Relaxed structures from a DFT study of Bi on N's site at the intrinsic stacking fault on (111) in BN (F-43m)

They can include metastable forms and reference structures, such as a clean host or a free molecule. Learned potentials proposed many of the starting structures, and made any amorphous part.

A guest at one site (B132BiN131), relaxed in r2SCAN:
264
Lattice="7.6573 -4.4209 0 0 8.8419 0 0 0 22.9619" pbc="T T T"
N 3.829 -2.211 1.539
N 6.382 -2.21 1.539
N 0.001 0 1.538
N 2.553 0 1.538
N 5.106 0 1.539
N 1.277 2.21 1.538
N 3.83 2.21 1.539
N 6.383 2.21 1.539
N 0.001 4.42 1.539
N 2.554 4.42 1.539
N 5.106 4.421 1.539
N 1.277 6.631 1.539
B 5.105 -2.947 2.056
B 1.277 -0.737 2.056
B 3.829 -0.737 2.055
B 6.381 -0.737 2.056
B 0.001 1.473 2.056
B 2.554 1.473 2.056
B 5.107 1.474 2.056
B 1.277 3.683 2.055
B 3.83 3.684 2.056
B 6.383 3.684 2.055
B 0.001 5.894 2.056
B 2.554 5.894 2.056
N 5.104 -2.947 3.613
N 1.277 -0.738 3.612
N 3.828 -0.736 3.61
N 6.381 -0.736 3.613
N 0 1.474 3.612
N 2.554 1.474 3.612
N 5.108 1.474 3.613
N 1.277 3.682 3.61
N 3.831 3.685 3.613
N 6.383 3.685 3.61
N 0.001 5.893 3.613
N 2.553 5.893 3.613
B 6.381 -3.684 4.128
B 5.102 -1.472 4.128
B 1.277 0.737 4.129
B 3.831 0.737 4.128
B 6.382 0.737 4.132
B 0 2.948 4.128
B 2.555 2.948 4.128
B 5.11 2.949 4.128
B 1.277 5.153 4.128
B 3.83 5.158 4.132
B 0.001 7.366 4.128
B 2.553 7.366 4.128
N 6.379 -3.682 5.683
N 5.098 -1.47 5.683
N 7.655 -1.472 5.683
N 1.277 0.737 5.684
N 3.833 0.739 5.683
N 6.382 0.737 5.693
N 2.557 2.949 5.683
N 5.113 2.951 5.683
N 1.277 5.149 5.683
N 3.83 5.157 5.693
N 0.001 7.364 5.683
N 2.553 7.364 5.683
B 3.826 -2.21 6.208
B 6.37 -2.204 6.194
B 2.557 -0.002 6.197
B 5.103 0.002 6.208
B 1.277 2.214 6.197
B 3.842 2.217 6.194
B 6.386 2.211 6.208
B 0 4.417 6.208
B 2.554 4.417 6.208
B 5.109 4.423 6.208
B 7.655 4.419 6.197
B 1.277 6.617 6.194
N 6.359 -2.197 7.739
N 2.561 -0.005 7.746
N 1.277 2.219 7.746
N 3.853 2.224 7.739
N 7.651 4.416 7.746
N 1.277 6.604 7.739
N 5.102 0.005 7.774
N 7.656 -0.006 7.774
N 6.388 2.211 7.774
N 2.556 4.415 7.774
N 5.109 4.426 7.774
N 3.824 6.632 7.774
B 7.622 -2.927 8.234
B 2.59 1.494 8.234
B 1.277 8.063 8.234
B 5.098 -2.941 8.288
B 3.825 -0.735 8.292
B 6.372 -0.733 8.288
B 5.114 1.48 8.288
B 1.277 3.679 8.292
B 3.839 3.688 8.288
B 6.386 3.686 8.292
B 0.003 5.884 8.288
B 2.552 5.884 8.288
N 7.607 -2.918 9.752
N 2.605 1.503 9.752
N 1.277 8.046 9.752
N 5.095 -2.939 9.858
N 3.823 -0.733 9.872
N 6.369 -0.731 9.858
N 5.117 1.482 9.858
N 1.277 3.676 9.872
N 3.842 3.689 9.858
N 6.389 3.688 9.872
N 0.002 5.88 9.858
N 2.552 5.88 9.858
B 1.277 0.736 9.981
B 6.36 -3.671 10.379
B 5.095 -1.468 10.399
B 7.635 -1.462 10.379
B 6.382 0.737 10.391
B 3.852 0.75 10.379
B 2.576 2.959 10.379
B 5.116 2.953 10.399
B 1.277 5.145 10.399
B 3.83 5.157 10.391
B 0.002 7.342 10.379
B 2.553 7.342 10.379
N 5.089 -1.464 11.985
N 7.583 -1.388 11.994
Bi 1.277 0.737 11.952
N 6.382 0.737 11.978
N 3.942 0.758 11.994
N 7.621 2.839 11.993
N 2.629 3.033 11.994
N 5.122 2.957 11.985
N 1.277 5.138 11.985
N 3.83 5.157 11.978
N 6.27 5.179 11.993
N 2.591 7.26 11.994
B 3.838 -0.742 12.528
B 6.346 -0.69 12.515
B 7.636 1.419 12.515
B 5.164 1.481 12.515
B 1.277 3.694 12.528
B 3.865 3.731 12.515
B 6.373 3.679 12.528
B 2.576 5.84 12.515
B 5.048 5.902 12.515
B 7.34 -2.764 12.658
B 2.872 1.657 12.658
B 1.277 7.737 12.658
N 3.822 -0.733 14.111
N 6.366 -0.722 14.111
N 5.127 1.48 14.111
N 7.653 1.452 14.111
N 1.277 3.675 14.111
N 3.846 3.699 14.111
N 6.39 3.688 14.111
N 2.559 5.873 14.111
N 5.085 5.901 14.111
N 7.591 -2.909 14.189
N 2.621 1.512 14.189
N 1.277 8.027 14.189
B 5.097 -1.469 14.634
B 6.382 0.737 14.641
B 5.115 2.952 14.634
B 1.277 5.147 14.634
B 3.83 5.157 14.641
B 7.639 -1.453 14.666
B 1.277 0.736 14.656
B 3.857 0.743 14.666
B 7.65 2.92 14.666
B 2.573 2.967 14.666
B 6.355 5.164 14.666
B 2.562 7.341 14.666
N 5.106 -1.474 16.2
N 7.656 -1.46 16.215
N 1.277 0.737 16.202
N 3.843 0.732 16.215
N 6.382 0.737 16.205
N 5.106 2.947 16.2
N 7.648 2.938 16.215
N 2.556 2.961 16.215
N 1.277 5.158 16.2
N 3.83 5.157 16.205
N 6.369 5.153 16.215
N 2.564 7.359 16.215
B 3.835 -2.214 16.727
B 6.379 -2.209 16.725
B 2.56 -0.004 16.723
B 5.111 -0.003 16.727
B 1.277 2.218 16.723
B 3.833 2.212 16.725
B 6.377 2.207 16.727
B 0.001 4.427 16.727
B 2.554 4.427 16.727
B 5.1 4.418 16.727
B 7.651 4.417 16.723
B 1.277 6.627 16.725
N 3.833 -2.212 18.283
N 6.381 -2.21 18.281
N 0 -0.001 18.279
N 2.554 -0.001 18.279
N 5.109 -0.002 18.283
N 1.277 2.211 18.279
N 3.83 2.211 18.281
N 6.379 2.209 18.283
N 0.001 4.424 18.283
N 2.553 4.424 18.283
N 5.103 4.419 18.283
N 1.277 6.63 18.281
B 5.106 -2.949 18.8
B 1.277 -0.738 18.796
B 3.832 -0.738 18.798
B 6.383 -0.737 18.8
B 0.001 1.474 18.796
B 2.554 1.474 18.796
B 5.106 1.472 18.8
B 1.277 3.686 18.798
B 3.829 3.684 18.8
B 6.38 3.683 18.798
B 0 5.895 18.8
B 2.554 5.895 18.8
N 5.106 -2.948 20.356
N 1.277 -0.737 20.353
N 3.83 -0.737 20.355
N 6.383 -0.737 20.356
N 0.001 1.473 20.353
N 2.553 1.473 20.353
N 5.105 1.473 20.356
N 1.277 3.684 20.355
N 3.829 3.684 20.356
N 6.382 3.684 20.355
N 0.001 5.895 20.356
N 2.554 5.895 20.356
B 6.382 -3.684 20.872
B 2.553 -1.474 20.872
B 5.106 -1.474 20.872
B 1.277 0.737 20.87
B 3.83 0.736 20.872
B 6.382 0.737 20.872
B 0.001 2.947 20.872
B 2.553 2.947 20.872
B 5.106 2.947 20.872
B 1.277 5.158 20.872
B 3.83 5.157 20.872
B 0.001 7.368 20.872
N 6.382 -3.684 22.428
N 2.553 -1.474 22.428
N 5.106 -1.474 22.428
N 1.277 0.737 22.427
N 3.829 0.737 22.428
N 6.382 0.737 22.428
N 0.001 2.947 22.428
N 2.553 2.947 22.428
N 5.106 2.947 22.428
N 1.277 5.157 22.428
N 3.83 5.158 22.428
N 0.001 7.368 22.428
B 3.83 -2.211 22.945
B 6.382 -2.211 22.945
B 0.001 0 22.944
B 2.553 0 22.944
B 5.106 0 22.945
B 1.277 2.21 22.944
B 3.83 2.21 22.945
B 6.382 2.21 22.945
B 0.001 4.42 22.945
B 2.554 4.42 22.945
B 5.106 4.421 22.945
B 1.277 6.631 22.945

A guest at one site (B132BiN131), relaxed in r2SCAN:
264
Lattice="7.6573 -4.4209 0 0 8.8419 0 0 0 22.9619" pbc="T T T"
N 3.829 -2.211 1.55
N 6.382 -2.211 1.55
N 0.001 -0.001 1.549
N 5.105 -0.001 1.549
N 6.382 2.21 1.55
N 0.001 4.42 1.55
N 2.553 4.42 1.549
N 5.105 4.42 1.55
N 1.277 6.631 1.55
N 2.553 0 1.55
N 1.277 2.21 1.55
N 3.829 2.21 1.55
B 5.105 -2.948 2.067
B 1.277 -0.737 2.067
B 3.829 -0.737 2.067
B 6.382 -0.737 2.066
B 0.001 1.473 2.067
B 2.553 1.473 2.067
B 5.105 1.473 2.067
B 1.277 3.683 2.067
B 3.829 3.683 2.067
B 6.382 3.683 2.066
B 0.001 5.894 2.067
B 2.553 5.894 2.066
N 5.105 -2.948 3.623
N 1.277 -0.738 3.623
N 3.829 -0.738 3.623
N 6.381 -0.737 3.622
N 0.001 1.473 3.623
N 2.553 1.473 3.624
N 5.105 1.473 3.623
N 1.277 3.683 3.623
N 3.829 3.683 3.623
N 6.382 3.684 3.622
N 0.001 5.894 3.623
N 2.553 5.893 3.622
B 6.382 -3.684 4.139
B 5.105 -1.474 4.139
B 1.277 0.736 4.14
B 3.829 0.736 4.14
B 6.381 0.736 4.139
B 0 2.947 4.139
B 2.553 2.947 4.14
B 5.106 2.947 4.139
B 1.277 5.157 4.139
B 3.829 5.157 4.139
B 0.001 7.368 4.139
B 2.553 7.367 4.139
N 6.382 -3.684 5.695
N 5.104 -1.474 5.695
N 7.656 -1.473 5.695
N 1.276 0.736 5.696
N 3.83 0.736 5.696
N 6.381 0.737 5.695
N 2.553 2.947 5.696
N 5.107 2.948 5.695
N 1.276 5.156 5.695
N 3.83 5.156 5.695
N 0.002 7.368 5.695
N 2.553 7.366 5.695
B 6.38 -2.21 6.212
B 0 -0.001 6.213
B 2.553 -0.003 6.212
B 5.106 -0.001 6.213
B 7.656 0 6.212
B 1.275 2.211 6.212
B 3.831 2.211 6.212
B 6.384 2.211 6.212
B 2.553 4.42 6.213
B 5.108 4.421 6.212
B 1.277 6.628 6.212
B 3.829 6.628 6.212
N 6.378 -2.209 7.769
N 2.553 -0.005 7.765
N 5.107 -0.001 7.771
N 7.654 0.001 7.769
N 1.273 2.212 7.765
N 3.833 2.212 7.765
N 6.386 2.212 7.769
N 2.553 4.421 7.771
N 5.11 4.422 7.769
N 1.277 6.626 7.769
N 3.829 6.626 7.769
N 0 8.841 7.771
B 5.105 -2.948 8.29
B 7.65 -2.944 8.282
B 3.83 -0.746 8.282
B 6.381 -0.737 8.291
B 2.553 1.473 8.276
B 5.113 1.477 8.282
B 1.27 3.688 8.282
B 3.836 3.688 8.282
B 6.383 3.684 8.291
B 0.001 5.894 8.29
B 2.553 5.893 8.291
B 1.277 8.096 8.282
N 7.643 -2.945 9.833
N 3.834 -0.752 9.833
N 2.553 1.473 9.818
N 5.121 1.476 9.833
N 1.267 3.695 9.833
N 3.84 3.695 9.833
N 1.272 8.09 9.833
N 5.105 -2.948 9.854
N 6.384 -0.739 9.856
N 6.38 3.682 9.856
N 0.001 5.894 9.854
N 2.553 5.896 9.856
B 1.239 0.715 10.321
B 3.867 0.715 10.321
B 2.553 2.99 10.321
B 2.553 -1.473 10.377
B 5.111 -1.48 10.378
B 6.389 0.734 10.378
B 0.002 2.946 10.377
B 5.104 2.946 10.377
B 7.652 2.941 10.378
B 1.275 5.165 10.378
B 3.831 5.165 10.378
B 6.374 5.155 10.378
N 1.227 0.708 11.854
N 3.879 0.708 11.854
N 2.553 3.004 11.854
N 2.553 -1.469 11.968
N 5.116 -1.482 11.959
N 6.394 0.731 11.959
N 0.005 2.944 11.968
N 5.101 2.944 11.968
N 7.648 2.939 11.959
N 1.275 5.17 11.959
N 3.831 5.17 11.959
N 6.37 5.152 11.959
B 2.553 1.473 12.101
B 7.637 -2.961 12.482
B 5.105 -2.948 12.498
B 3.851 -0.749 12.482
B 6.39 -0.742 12.5
B 5.127 1.46 12.482
B 1.278 3.708 12.482
B 3.828 3.708 12.482
B 6.373 3.679 12.5
B 0.001 5.894 12.498
B 2.553 5.904 12.5
B 1.255 8.093 12.482
N 7.546 -2.97 14.093
N 5.105 -2.948 14.086
N 3.905 -0.823 14.093
N 6.398 -0.747 14.084
Bi 2.553 1.473 14.071
N 5.218 1.451 14.093
N 6.366 3.674 14.084
N 1.24 3.792 14.093
N 3.866 3.792 14.093
N 0.001 5.894 14.086
N 2.553 5.913 14.084
N 1.201 8.019 14.093
B 5.143 -1.518 14.615
B 7.649 -1.469 14.62
B 6.438 0.726 14.615
B 7.621 2.903 14.615
B 5.114 2.952 14.62
B 6.325 5.147 14.615
B 1.257 5.211 14.615
B 3.849 5.211 14.615
B 2.553 7.358 14.62
B 0.958 0.552 14.757
B 4.148 0.552 14.757
B 2.553 3.315 14.757
N 2.553 -1.47 16.189
N 5.123 -1.486 16.201
N 6.401 0.727 16.201
N 0.004 2.945 16.189
N 5.102 2.945 16.189
N 7.64 2.935 16.201
N 6.362 5.148 16.201
N 1.275 5.179 16.201
N 3.831 5.179 16.201
N 1.208 0.697 16.281
N 3.898 0.697 16.281
N 2.553 3.026 16.281
B 3.838 -2.205 16.719
B 6.383 -2.221 16.719
B 2.553 -0.017 16.738
B 1.262 2.218 16.738
B 3.844 2.218 16.738
B 6.38 2.2 16.719
B 0.01 4.424 16.719
B 5.096 4.424 16.719
B 1.268 6.637 16.719
B 5.142 -0.022 16.771
B 7.621 4.399 16.771
B 2.553 4.463 16.771
N 3.831 -2.205 18.284
N 6.386 -2.216 18.284
N 2.553 -0.004 18.292
N 5.128 -0.014 18.313
N 1.273 2.212 18.292
N 3.833 2.212 18.292
N 6.377 2.205 18.284
N 0.007 4.419 18.284
N 2.553 4.447 18.313
N 5.099 4.419 18.284
N 7.635 4.407 18.313
N 1.275 6.637 18.284
B 7.653 -2.952 18.811
B 5.105 -2.948 18.801
B 3.835 -0.74 18.811
B 6.393 -0.744 18.815
B 2.553 1.473 18.804
B 5.11 1.469 18.811
B 1.278 3.69 18.811
B 3.828 3.69 18.811
B 6.37 3.677 18.815
B 0.001 5.894 18.801
B 2.553 5.907 18.815
B 1.271 8.102 18.811
N 5.105 -2.948 20.361
N 3.83 -0.738 20.367
N 6.389 -0.741 20.369
N 0 1.472 20.367
N 2.553 1.473 20.362
N 5.106 1.472 20.367
N 1.277 3.685 20.367
N 3.829 3.685 20.367
N 6.375 3.679 20.369
N 0.001 5.894 20.361
N 2.553 5.902 20.369
N 1.276 8.104 20.367
B 2.553 -1.472 20.886
B 5.108 -1.475 20.882
B 1.276 0.736 20.882
B 3.83 0.736 20.882
B 6.384 0.735 20.882
B 0.003 2.945 20.886
B 2.553 2.947 20.882
B 5.103 2.945 20.886
B 7.656 2.946 20.882
B 1.277 5.159 20.882
B 3.829 5.159 20.882
B 6.38 5.156 20.882
N 2.553 -1.473 22.441
N 5.106 -1.475 22.438
N 1.277 0.736 22.438
N 3.829 0.736 22.438
N 6.382 0.736 22.438
N 0.002 2.946 22.441
N 2.553 2.946 22.438
N 5.104 2.946 22.441
N 1.277 5.158 22.438
N 3.829 5.158 22.438
N 6.381 5.157 22.438
N 0 7.367 22.438
B 3.829 -2.211 22.956
B 6.382 -2.212 22.956
B 0 -0.001 22.955
B 2.553 0 22.956
B 5.106 -0.001 22.955
B 1.277 2.209 22.956
B 3.829 2.209 22.956
B 6.381 2.209 22.956
B 0.001 4.42 22.956
B 2.553 4.42 22.955
B 5.105 4.42 22.956
B 1.277 6.631 22.956

A guest at one site (B132BiN131), relaxed in r2SCAN:
264
Lattice="7.6573 -4.4209 0 0 8.8419 0 0 0 22.9619" pbc="T T T"
N 6.38 -2.21 1.528
N 0.002 0.001 1.526
N 2.553 -0.001 1.528
N 5.104 0.001 1.526
N 7.656 0.001 1.528
N 1.276 2.211 1.528
N 3.829 2.211 1.528
N 6.383 2.211 1.528
N 2.553 4.419 1.526
N 5.107 4.422 1.528
N 1.276 6.63 1.528
N 3.829 6.63 1.528
B 5.105 -2.947 2.047
B 7.656 -2.947 2.044
B 3.829 -0.738 2.044
B 6.378 -0.735 2.044
B 2.553 1.474 2.045
B 5.106 1.474 2.044
B 1.275 3.685 2.044
B 3.83 3.685 2.044
B 6.385 3.686 2.044
B 0 5.895 2.047
B 2.553 5.89 2.044
B 1.276 8.104 2.044
N 5.105 -2.947 3.608
N 7.655 -2.945 3.599
N 3.829 -0.741 3.599
N 6.374 -0.733 3.599
N 2.553 1.474 3.601
N 5.108 1.476 3.599
N 1.273 3.686 3.599
N 3.832 3.686 3.599
N 6.388 3.688 3.599
N 0 5.895 3.608
N 2.553 5.886 3.599
N 1.277 8.101 3.599
B 6.383 -3.682 4.123
B 5.102 -1.473 4.123
B 7.646 -1.467 4.109
B 1.273 0.735 4.115
B 3.833 0.735 4.115
B 6.379 0.739 4.123
B 2.553 2.951 4.115
B 5.117 2.954 4.109
B 1.275 5.155 4.123
B 3.83 5.155 4.123
B 0.003 7.369 4.123
B 2.553 7.355 4.109
N 6.383 -3.68 5.688
N 5.101 -1.474 5.688
N 7.635 -1.461 5.655
N 1.268 0.732 5.665
N 3.837 0.732 5.665
N 6.38 0.741 5.688
N 2.553 2.957 5.665
N 5.128 2.96 5.655
N 1.274 5.154 5.688
N 3.832 5.154 5.688
N 2.553 7.342 5.655
N 0.005 7.368 5.688
B 6.375 -2.206 6.203
B 0.001 0 6.205
B 2.553 -0.042 6.153
B 5.105 0 6.205
B 7.65 0.003 6.203
B 1.24 2.232 6.153
B 3.866 2.232 6.153
B 6.388 2.215 6.203
B 2.553 4.42 6.205
B 5.113 4.424 6.203
B 1.277 6.623 6.203
B 3.828 6.623 6.203
N 2.553 -0.06 7.672
N 1.225 2.24 7.672
N 3.881 2.24 7.672
N 6.374 -2.208 7.775
N 5.109 -0.002 7.781
N 7.651 0.005 7.775
N 6.389 2.213 7.775
N 2.553 4.425 7.781
N 5.112 4.426 7.775
N 7.655 4.419 7.781
N 1.275 6.623 7.775
N 3.831 6.623 7.775
B 2.553 1.474 7.901
B 7.634 -2.951 8.292
B 5.105 -2.947 8.303
B 3.844 -0.756 8.292
B 6.386 -0.739 8.31
B 5.129 1.47 8.292
B 1.268 3.707 8.292
B 3.838 3.707 8.292
B 6.377 3.682 8.31
B 0 5.895 8.303
B 2.553 5.899 8.31
B 1.262 8.086 8.292
N 7.546 -2.959 9.893
N 5.105 -2.947 9.877
N 3.895 -0.828 9.893
N 6.394 -0.744 9.884
Bi 2.553 1.473 9.867
N 5.217 1.462 9.893
N 6.37 3.677 9.884
N 1.231 3.787 9.893
N 3.875 3.787 9.893
N 0.001 5.895 9.877
N 2.553 5.908 9.884
N 1.211 8.014 9.893
B 5.136 -1.521 10.41
B 7.644 -1.466 10.428
B 6.438 0.733 10.41
B 7.627 2.9 10.41
B 5.119 2.955 10.429
B 1.252 5.208 10.41
B 3.854 5.208 10.41
B 6.325 5.154 10.41
B 2.553 7.352 10.429
B 0.955 0.551 10.555
B 4.151 0.551 10.555
B 2.553 3.319 10.554
N 2.553 -1.465 12.011
N 5.121 -1.489 12.008
N 6.402 0.731 12.008
N 0.008 2.943 12.01
N 5.098 2.943 12.011
N 7.642 2.932 12.008
N 1.271 5.178 12.008
N 3.834 5.178 12.008
N 6.361 5.152 12.008
N 1.206 0.696 12.087
N 3.9 0.696 12.087
N 2.553 3.029 12.087
B 5.105 -2.947 12.542
B 6.39 -0.742 12.536
B 6.373 3.679 12.536
B 0 5.894 12.542
B 2.553 5.904 12.536
B 7.63 -2.954 12.569
B 3.848 -0.758 12.569
B 2.553 1.474 12.56
B 5.133 1.467 12.569
B 1.268 3.711 12.569
B 3.837 3.711 12.569
B 1.257 8.084 12.569
N 5.105 -2.947 14.118
N 7.646 -2.942 14.13
N 3.83 -0.75 14.13
N 6.38 -0.736 14.114
N 2.553 1.474 14.117
N 5.117 1.479 14.13
N 1.266 3.691 14.13
N 3.84 3.691 14.13
N 6.383 3.685 14.114
N 0 5.895 14.118
N 2.553 5.892 14.114
N 1.275 8.092 14.13
B 5.107 -1.477 14.642
B 7.65 -1.47 14.646
B 1.271 0.734 14.641
B 3.834 0.734 14.641
B 6.386 0.737 14.642
B 7.656 2.943 14.642
B 2.553 2.953 14.641
B 5.112 2.951 14.646
B 1.274 5.161 14.642
B 3.831 5.161 14.642
B 6.377 5.158 14.642
B 2.553 7.36 14.646
N 5.107 -1.475 16.198
N 7.656 -1.473 16.2
N 1.276 0.736 16.195
N 3.83 0.736 16.195
N 6.383 0.736 16.198
N 2.553 2.948 16.195
N 5.107 2.948 16.2
N 7.656 2.946 16.198
N 1.277 5.16 16.198
N 3.829 5.16 16.198
N 6.379 5.156 16.198
N 2.553 7.366 16.2
B 3.83 -2.211 16.716
B 6.381 -2.211 16.716
B 2.553 -0.001 16.713
B 5.107 -0.001 16.714
B 1.276 2.211 16.713
B 3.83 2.211 16.713
B 6.382 2.21 16.716
B 0.001 4.421 16.716
B 2.553 4.423 16.714
B 5.105 4.421 16.716
B 7.656 4.42 16.714
B 1.276 6.631 16.716
N 3.829 -2.21 18.272
N 6.381 -2.211 18.272
N 0 0 18.27
N 2.553 0 18.27
N 5.105 0 18.27
N 1.277 2.21 18.27
N 3.829 2.21 18.27
N 6.381 2.21 18.272
N 0.001 4.421 18.272
N 2.553 4.421 18.27
N 5.105 4.421 18.272
N 1.276 6.632 18.272
B 5.105 -2.947 18.789
B 1.276 -0.737 18.788
B 3.829 -0.737 18.788
B 6.381 -0.737 18.788
B 0 1.473 18.788
B 2.553 1.474 18.787
B 5.105 1.473 18.788
B 1.277 3.684 18.788
B 3.829 3.684 18.788
B 6.381 3.684 18.788
B 0 5.895 18.789
B 2.553 5.895 18.788
N 5.105 -2.947 20.344
N 1.277 -0.737 20.344
N 3.829 -0.737 20.344
N 6.381 -0.737 20.344
N 0 1.474 20.344
N 2.553 1.474 20.343
N 5.105 1.474 20.344
N 1.276 3.684 20.344
N 3.829 3.684 20.344
N 6.381 3.684 20.344
N 0 5.895 20.344
N 2.553 5.894 20.344
B 6.381 -3.684 20.861
B 2.553 -1.474 20.861
B 5.105 -1.474 20.861
B 1.277 0.737 20.86
B 3.829 0.737 20.86
B 6.381 0.737 20.861
B 0 2.947 20.861
B 2.553 2.947 20.86
B 5.105 2.947 20.861
B 1.276 5.158 20.861
B 3.829 5.158 20.861
B 0 7.368 20.861
N 6.382 -3.684 22.417
N 2.553 -1.474 22.417
N 5.105 -1.474 22.417
N 1.277 0.737 22.416
N 3.829 0.737 22.416
N 6.381 0.737 22.417
N 0 2.947 22.417
N 2.553 2.947 22.416
N 5.105 2.947 22.417
N 1.276 5.157 22.417
N 3.829 5.157 22.417
N 0.001 7.368 22.417
B 3.829 -2.211 22.934
B 6.381 -2.21 22.934
B 0.001 0 22.933
B 2.553 0 22.934
B 5.104 0 22.933
B 1.276 2.21 22.934
B 3.829 2.21 22.934
B 6.382 2.211 22.934
B 0 4.421 22.934
B 2.553 4.42 22.933
B 5.106 4.421 22.934
B 1.276 6.631 22.934
